Relaxed structures from a DFT study of the reaction AsH3(g) + H* → AsH2* + H2(g) (exchange with a surface group; the two bonds swap partners) at a surface Si atom on H-covered Si(111)

They can include metastable forms, forms that only their symmetry keeps from distorting, and reference structures, such as a clean host or a free molecule. Many lattices were held, and may come from another functional. Learned potentials proposed many of the starting structures, and made any amorphous part.

A slab (1 As, 21 H and 72 Si atoms), relaxed in r2SCAN+rVV10 with the first 27 atoms held:
94
Lattice="11.5311 0 0 -5.7655 9.9862 0 0 0 30" pbc="T T F"
H 0 0 6
H 3.844 0 6
H 7.687 0 6
H -1.922 3.329 6
H 1.922 3.329 6
H 5.765 3.329 6
H -3.844 6.657 6
H 0 6.657 6
H 3.844 6.657 6
Si 0 0 7.49
Si 3.844 0 7.49
Si 7.687 0 7.49
Si -1.922 3.329 7.49
Si 1.922 3.329 7.49
Si 5.765 3.329 7.49
Si -3.844 6.657 7.49
Si 0 6.657 7.49
Si 3.844 6.657 7.49
Si 0 2.219 8.275
Si 3.844 2.219 8.275
Si 7.687 2.219 8.275
Si -1.922 5.548 8.275
Si 1.922 5.548 8.275
Si 5.766 5.548 8.275
Si -3.844 8.877 8.275
Si 0 8.877 8.275
Si 3.844 8.877 8.275
Si 0 2.22 10.622
Si 3.844 2.219 10.623
Si 7.688 2.219 10.623
Si -1.922 5.548 10.623
Si 1.922 5.549 10.623
Si 5.766 5.548 10.622
Si -3.844 8.875 10.622
Si 0 8.877 10.624
Si 3.844 8.876 10.623
Si 1.921 1.107 11.403
Si 5.767 1.11 11.407
Si 9.61 1.109 11.407
Si 0 4.439 11.407
Si 3.845 4.439 11.406
Si 7.688 4.438 11.407
Si -1.921 7.766 11.408
Si 1.923 7.768 11.409
Si 5.766 7.766 11.408
Si 1.92 1.106 13.753
Si 5.767 1.109 13.759
Si 9.61 1.109 13.76
Si 0 4.44 13.758
Si 3.845 4.439 13.757
Si 7.689 4.438 13.759
Si -1.921 7.765 13.76
Si 1.922 7.767 13.761
Si 5.766 7.766 13.76
Si 3.844 -0.001 14.538
Si 7.688 0 14.547
Si -1.92 3.328 14.544
Si 1.923 3.325 14.534
Si 5.767 3.328 14.543
Si -3.843 6.656 14.547
Si 0.001 6.657 14.55
Si 3.844 6.657 14.546
Si 5.766 9.984 14.544
Si 3.842 0 16.885
Si 7.688 0.003 16.899
Si -1.919 3.33 16.894
Si 1.923 3.322 16.88
Si 5.766 3.329 16.892
Si -3.841 6.655 16.898
Si 0.003 6.658 16.902
Si 3.845 6.657 16.898
Si 5.763 9.983 16.895
Si 3.844 2.217 17.648
Si 1.926 5.537 17.645
Si 0.004 2.218 17.652
Si 7.689 2.223 17.655
Si -1.919 5.547 17.66
Si 5.767 5.546 17.658
Si -3.842 8.876 17.654
Si -0.003 8.882 17.653
Si 3.842 8.875 17.663
H 0.011 2.225 19.148
H 3.839 2.217 19.144
H 1.937 5.502 19.139
H -3.837 8.88 19.15
H -0.021 8.898 19.147
H 7.689 2.236 19.15
H -1.917 5.544 19.157
H 5.765 5.542 19.154
H 3.849 8.876 19.157
H -0.018 6.574 20.893
As 1.268 7.109 21.502
H 1.65 5.73 22.01
H 0.565 7.444 22.809

A slab (1 As, 21 H and 72 Si atoms), relaxed in r2SCAN+rVV10 with the first 27 atoms held:
94
Lattice="11.5311 0 0 -5.7655 9.9862 0 0 0 30" pbc="T T F"
H 0 0 6
H 3.844 0 6
H 7.687 0 6
H -1.922 3.329 6
H 1.922 3.329 6
H 5.765 3.329 6
H -3.844 6.657 6
H 0 6.657 6
H 3.844 6.657 6
Si 0 0 7.49
Si 3.844 0 7.49
Si 7.687 0 7.49
Si -1.922 3.329 7.49
Si 1.922 3.329 7.49
Si 5.765 3.329 7.49
Si -3.844 6.657 7.49
Si 0 6.657 7.49
Si 3.844 6.657 7.49
Si 0 2.219 8.275
Si 3.844 2.219 8.275
Si 7.687 2.219 8.275
Si -1.922 5.548 8.275
Si 1.922 5.548 8.275
Si 5.766 5.548 8.275
Si -3.844 8.877 8.275
Si 0 8.877 8.275
Si 3.844 8.877 8.275
Si 0.001 2.219 10.623
Si 3.845 2.218 10.622
Si 7.689 2.219 10.623
Si -1.921 5.548 10.623
Si 1.924 5.547 10.624
Si 5.768 5.547 10.623
Si -3.842 8.876 10.621
Si 0.002 8.878 10.623
Si 3.845 8.876 10.623
Si 1.924 1.108 11.406
Si 5.768 1.11 11.409
Si 9.612 1.109 11.408
Si 0.002 4.438 11.407
Si 3.847 4.436 11.407
Si 7.69 4.437 11.409
Si -1.92 7.767 11.406
Si 1.924 7.766 11.407
Si 5.768 7.767 11.405
Si 1.927 1.107 13.757
Si 5.77 1.11 13.761
Si 9.614 1.109 13.76
Si 0.004 4.439 13.758
Si 3.851 4.436 13.758
Si 7.691 4.437 13.762
Si -1.917 7.767 13.756
Si 1.925 7.766 13.758
Si 5.771 7.767 13.755
Si -1.916 3.328 14.545
Si 1.927 3.327 14.538
Si -3.838 6.657 14.541
Si 0.003 6.658 14.545
Si 3.85 6.656 14.536
Si -5.76 9.985 14.544
Si -1.916 9.984 14.544
Si 1.928 9.984 14.543
Si 5.771 3.327 14.553
Si -1.913 3.328 16.896
Si 1.932 3.329 16.886
Si 5.772 3.326 16.908
Si -3.836 6.656 16.89
Si 0.009 6.653 16.897
Si 3.851 6.652 16.884
Si -5.756 9.984 16.894
Si -1.913 9.983 16.895
Si 1.93 9.981 16.893
Si 0.011 2.218 17.653
Si 3.847 2.215 17.659
Si 7.7 2.213 17.657
Si -1.916 5.546 17.658
Si 1.933 5.546 17.656
Si 5.774 5.55 17.658
Si -3.834 8.873 17.656
Si 0.01 8.874 17.657
Si 3.853 8.869 17.651
H 0.013 2.213 19.149
H 3.851 8.865 19.148
H 3.828 2.211 19.154
H 7.712 2.204 19.152
H -1.933 5.547 19.154
H 5.777 5.569 19.152
H -3.836 8.871 19.151
H 0.01 8.882 19.153
As 2.08 5.487 20.038
H 0.647 4.989 20.175
H 1.628 6.936 20.15
H 6.079 3.033 20.95
H 5.513 3.457 21.183

A slab (1 As, 21 H and 72 Si atoms), relaxed in r2SCAN+rVV10 with the first 27 atoms held:
94
Lattice="11.5311 0 0 -5.7655 9.9862 0 0 0 30" pbc="T T F"
H 0 0 6
H 3.844 0 6
H 7.687 0 6
H -1.922 3.329 6
H 1.922 3.329 6
H 5.765 3.329 6
H -3.844 6.657 6
H 0 6.657 6
H 3.844 6.657 6
Si 0 0 7.49
Si 3.844 0 7.49
Si 7.687 0 7.49
Si -1.922 3.329 7.49
Si 1.922 3.329 7.49
Si 5.765 3.329 7.49
Si -3.844 6.657 7.49
Si 0 6.657 7.49
Si 3.844 6.657 7.49
Si 0 2.219 8.275
Si 3.844 2.219 8.275
Si 7.687 2.219 8.275
Si -1.922 5.548 8.275
Si 1.922 5.548 8.275
Si 5.766 5.548 8.275
Si -3.844 8.877 8.275
Si 0 8.877 8.275
Si 3.844 8.877 8.275
Si -0.002 2.219 10.622
Si 3.844 2.219 10.622
Si 7.687 2.219 10.622
Si -1.922 5.547 10.623
Si 1.922 5.547 10.624
Si 5.766 5.549 10.622
Si -3.843 8.876 10.622
Si 0 8.876 10.623
Si 3.843 8.876 10.623
Si 1.922 1.11 11.403
Si 5.766 1.109 11.407
Si 9.608 1.109 11.409
Si 0 4.437 11.407
Si 3.845 4.438 11.407
Si 7.687 4.438 11.407
Si -1.922 7.766 11.407
Si 1.922 7.767 11.409
Si 5.766 7.767 11.407
Si 1.922 1.11 13.753
Si 5.767 1.107 13.759
Si 9.607 1.107 13.761
Si -0.001 4.436 13.758
Si 3.845 4.437 13.759
Si 7.687 4.436 13.759
Si -1.922 7.764 13.758
Si 1.921 7.765 13.761
Si 5.765 7.765 13.759
Si 0.002 -0.001 14.54
Si 1.923 3.327 14.541
Si 5.766 3.326 14.545
Si 9.609 3.326 14.545
Si 0 6.654 14.545
Si 3.844 6.655 14.545
Si 7.688 6.655 14.544
Si -1.923 9.985 14.536
Si 1.921 9.983 14.552
Si 0.004 0 16.886
Si 3.841 -0.001 16.884
Si 1.924 3.327 16.891
Si 5.767 3.326 16.896
Si 9.609 3.326 16.896
Si -3.843 6.655 16.895
Si 0 6.654 16.895
Si 3.845 6.654 16.897
Si 1.918 9.982 16.907
Si 3.852 8.876 17.648
Si 0.003 2.217 17.653
Si 3.844 2.216 17.653
Si 7.689 2.217 17.661
Si -1.921 5.545 17.657
Si 1.923 5.544 17.655
Si 5.767 5.545 17.657
Si -3.843 8.875 17.651
Si -0.011 8.873 17.655
H 0.004 2.212 19.148
H 3.843 2.21 19.148
H -3.841 8.881 19.147
H -0.04 8.873 19.148
H 3.889 8.883 19.142
H 7.69 2.224 19.157
H -1.919 5.546 19.152
H 1.922 5.531 19.15
H 5.769 5.544 19.152
H 1.995 7.615 20.692
H 1.745 9.765 20.858
As 2.414 8.683 21.687
H 1.151 8.473 22.506

A slab (1 As, 21 H and 72 Si atoms), relaxed in r2SCAN+rVV10 with the first 27 atoms held:
94
Lattice="11.5311 0 0 -5.7655 9.9862 0 0 0 30" pbc="T T F"
H 0 0 6
H 3.844 0 6
H 7.687 0 6
H -1.922 3.329 6
H 1.922 3.329 6
H 5.765 3.329 6
H -3.844 6.657 6
H 0 6.657 6
H 3.844 6.657 6
Si 0 0 7.49
Si 3.844 0 7.49
Si 7.687 0 7.49
Si -1.922 3.329 7.49
Si 1.922 3.329 7.49
Si 5.765 3.329 7.49
Si -3.844 6.657 7.49
Si 0 6.657 7.49
Si 3.844 6.657 7.49
Si 0 2.219 8.275
Si 3.844 2.219 8.275
Si 7.687 2.219 8.275
Si -1.922 5.548 8.275
Si 1.922 5.548 8.275
Si 5.766 5.548 8.275
Si -3.844 8.877 8.275
Si 0 8.877 8.275
Si 3.844 8.877 8.275
Si 0 2.22 10.622
Si 3.844 2.219 10.622
Si 7.688 2.219 10.622
Si -1.922 5.547 10.623
Si 1.922 5.548 10.623
Si 5.766 5.548 10.622
Si -3.844 8.876 10.623
Si 0.001 8.876 10.623
Si 3.844 8.876 10.623
Si 1.922 1.109 11.403
Si 5.767 1.109 11.407
Si 9.61 1.109 11.407
Si 0 4.438 11.407
Si 3.845 4.438 11.407
Si 7.688 4.437 11.407
Si -1.921 7.766 11.408
Si 1.923 7.767 11.409
Si 5.766 7.766 11.408
Si 1.921 1.109 13.753
Si 5.767 1.109 13.759
Si 9.609 1.109 13.758
Si 0 4.438 13.759
Si 3.845 4.438 13.759
Si 7.688 4.437 13.759
Si -1.921 7.765 13.759
Si 1.922 7.766 13.761
Si 5.765 7.766 13.76
Si 0.002 0 14.541
Si 3.843 0 14.536
Si -1.921 3.328 14.543
Si 1.923 3.327 14.54
Si 5.767 3.328 14.545
Si -3.843 6.656 14.544
Si 0.001 6.656 14.549
Si 3.844 6.656 14.548
Si 1.923 9.985 14.546
Si 0.003 0.001 16.889
Si 3.841 0.002 16.884
Si 7.688 0 16.898
Si 1.923 3.327 16.889
Si 5.767 3.328 16.895
Si 9.609 3.327 16.894
Si -3.844 6.656 16.894
Si 0 6.655 16.901
Si 3.844 6.656 16.9
Si -0.005 8.88 17.646
Si 0.002 2.219 17.653
Si 3.844 2.218 17.652
Si 7.688 2.218 17.658
Si -1.923 5.545 17.656
Si 1.923 5.542 17.659
Si 5.767 5.547 17.658
Si -3.842 8.876 17.651
Si 3.849 8.877 17.654
H 0.004 2.22 19.148
H 3.843 2.213 19.147
H -3.839 8.88 19.147
H -0.023 8.899 19.141
H 3.867 8.886 19.149
H 7.688 2.219 19.154
H -1.929 5.54 19.151
H 1.924 5.526 19.154
H 5.771 5.546 19.154
H 2.169 7.726 20.722
H 0.201 7.064 21.361
As 1.127 8.216 21.711
H 1.761 7.427 22.847

A slab (1 As, 21 H and 72 Si atoms), relaxed in r2SCAN+rVV10 with the first 27 atoms held:
94
Lattice="11.5311 0 0 -5.7655 9.9862 0 0 0 30" pbc="T T F"
H 0 0 6
H 3.844 0 6
H 7.687 0 6
H -1.922 3.329 6
H 1.922 3.329 6
H 5.765 3.329 6
H -3.844 6.657 6
H 0 6.657 6
H 3.844 6.657 6
Si 0 0 7.49
Si 3.844 0 7.49
Si 7.687 0 7.49
Si -1.922 3.329 7.49
Si 1.922 3.329 7.49
Si 5.765 3.329 7.49
Si -3.844 6.657 7.49
Si 0 6.657 7.49
Si 3.844 6.657 7.49
Si 0 2.219 8.275
Si 3.844 2.219 8.275
Si 7.687 2.219 8.275
Si -1.922 5.548 8.275
Si 1.922 5.548 8.275
Si 5.766 5.548 8.275
Si -3.844 8.877 8.275
Si 0 8.877 8.275
Si 3.844 8.877 8.275
Si 0.001 2.219 10.623
Si 3.844 2.219 10.622
Si 7.688 2.219 10.623
Si -1.921 5.547 10.623
Si 1.923 5.547 10.623
Si 5.767 5.547 10.623
Si -3.843 8.876 10.621
Si 0.001 8.877 10.623
Si 3.845 8.877 10.623
Si 1.923 1.108 11.406
Si 5.767 1.109 11.407
Si 9.611 1.109 11.408
Si 0.001 4.437 11.407
Si 3.846 4.437 11.407
Si 7.689 4.438 11.408
Si -1.921 7.767 11.407
Si 1.923 7.767 11.407
Si 5.768 7.767 11.406
Si 1.924 1.107 13.758
Si 5.768 1.108 13.759
Si 9.612 1.108 13.76
Si 0.002 4.436 13.758
Si 3.847 4.436 13.758
Si 7.691 4.437 13.759
Si -1.92 7.766 13.758
Si 1.925 7.765 13.758
Si 5.77 7.766 13.757
Si -1.919 3.327 14.545
Si 1.926 3.326 14.54
Si 5.769 3.326 14.544
Si -3.84 6.656 14.545
Si 0.002 6.656 14.541
Si 3.849 6.656 14.539
Si -5.762 9.984 14.544
Si -1.919 9.984 14.545
Si 1.925 9.984 14.544
Si -1.918 3.327 16.896
Si 1.926 3.326 16.89
Si 5.769 3.327 16.895
Si -3.839 6.655 16.896
Si 0.002 6.656 16.891
Si 3.849 6.656 16.887
Si -5.762 9.985 16.895
Si -1.918 9.984 16.896
Si 1.925 9.984 16.894
Si 1.928 5.546 17.642
Si 0.006 2.218 17.657
Si 3.847 2.218 17.655
Si 7.691 2.216 17.656
Si -1.916 5.545 17.658
Si 5.769 5.546 17.654
Si -3.84 8.874 17.656
Si 0.004 8.874 17.655
Si 3.848 8.873 17.653
H 1.929 5.547 19.135
H 3.846 8.868 19.149
H 0.009 2.219 19.152
H 3.845 2.221 19.15
H 7.69 2.215 19.151
H -1.914 5.547 19.153
H 5.763 5.547 19.15
H -3.84 8.875 19.152
H 0.006 8.871 19.151
H 2.839 5.938 21.739
As 1.535 5.313 22.202
H 1.244 6.498 23.106
H 2.241 4.582 23.331

A slab (1 As, 19 H and 72 Si atoms), relaxed in r2SCAN+rVV10 with the first 27 atoms held:
92
Lattice="11.5311 0 0 -5.7655 9.9862 0 0 0 30" pbc="T T F"
H 0 0 6
H 3.844 0 6
H 7.687 0 6
H -1.922 3.329 6
H 1.922 3.329 6
H 5.765 3.329 6
H -3.844 6.657 6
H 0 6.657 6
H 3.844 6.657 6
Si 0 0 7.49
Si 3.844 0 7.49
Si 7.687 0 7.49
Si -1.922 3.329 7.49
Si 1.922 3.329 7.49
Si 5.765 3.329 7.49
Si -3.844 6.657 7.49
Si 0 6.657 7.49
Si 3.844 6.657 7.49
Si 0 2.219 8.275
Si 3.844 2.219 8.275
Si 7.687 2.219 8.275
Si -1.922 5.548 8.275
Si 1.922 5.548 8.275
Si 5.766 5.548 8.275
Si -3.844 8.877 8.275
Si 0 8.877 8.275
Si 3.844 8.877 8.275
Si 0 2.219 10.623
Si 3.844 2.219 10.623
Si 7.688 2.219 10.623
Si -1.921 5.547 10.623
Si 1.923 5.548 10.624
Si 5.767 5.548 10.623
Si -3.843 8.877 10.621
Si 0.001 8.877 10.623
Si 3.844 8.877 10.623
Si 1.923 1.109 11.406
Si 5.767 1.109 11.408
Si 9.611 1.109 11.408
Si 0.002 4.438 11.408
Si 3.846 4.438 11.407
Si 7.689 4.438 11.408
Si -1.921 7.767 11.405
Si 1.923 7.767 11.408
Si 5.767 7.768 11.405
Si 1.924 1.108 13.757
Si 5.769 1.109 13.76
Si 9.612 1.109 13.76
Si 0.003 4.439 13.759
Si 3.848 4.437 13.758
Si 7.691 4.438 13.76
Si -1.92 7.768 13.756
Si 1.923 7.766 13.76
Si 5.769 7.768 13.756
Si 0.004 -0.001 14.544
Si 3.847 -0.001 14.542
Si -1.917 3.329 14.545
Si 1.926 3.327 14.54
Si 5.77 3.328 14.547
Si -3.84 6.658 14.542
Si 0 6.659 14.544
Si 3.848 6.657 14.539
Si 1.926 9.985 14.546
Si -1.916 3.329 16.897
Si 1.93 3.33 16.89
Si 5.771 3.328 16.899
Si -3.838 6.657 16.891
Si 0.006 6.655 16.896
Si 3.849 6.653 16.888
Si -5.759 9.984 16.893
Si -1.916 9.985 16.892
Si 1.927 9.984 16.898
Si 0.009 2.219 17.654
Si 3.849 2.216 17.657
Si 7.695 2.218 17.658
Si -1.917 5.547 17.658
Si 1.928 5.547 17.657
Si 5.772 5.548 17.656
Si -3.837 8.875 17.655
Si 0.005 8.876 17.657
Si 3.85 8.872 17.654
H 3.855 8.871 19.15
H 0.01 2.213 19.15
H 3.847 2.21 19.152
H 7.695 2.217 19.153
H -1.931 5.549 19.153
H 5.776 5.553 19.152
H -3.837 8.874 19.15
H -0.005 8.887 19.153
As 2.065 5.482 20.039
H 0.621 5.014 20.165
H 1.647 6.942 20.157
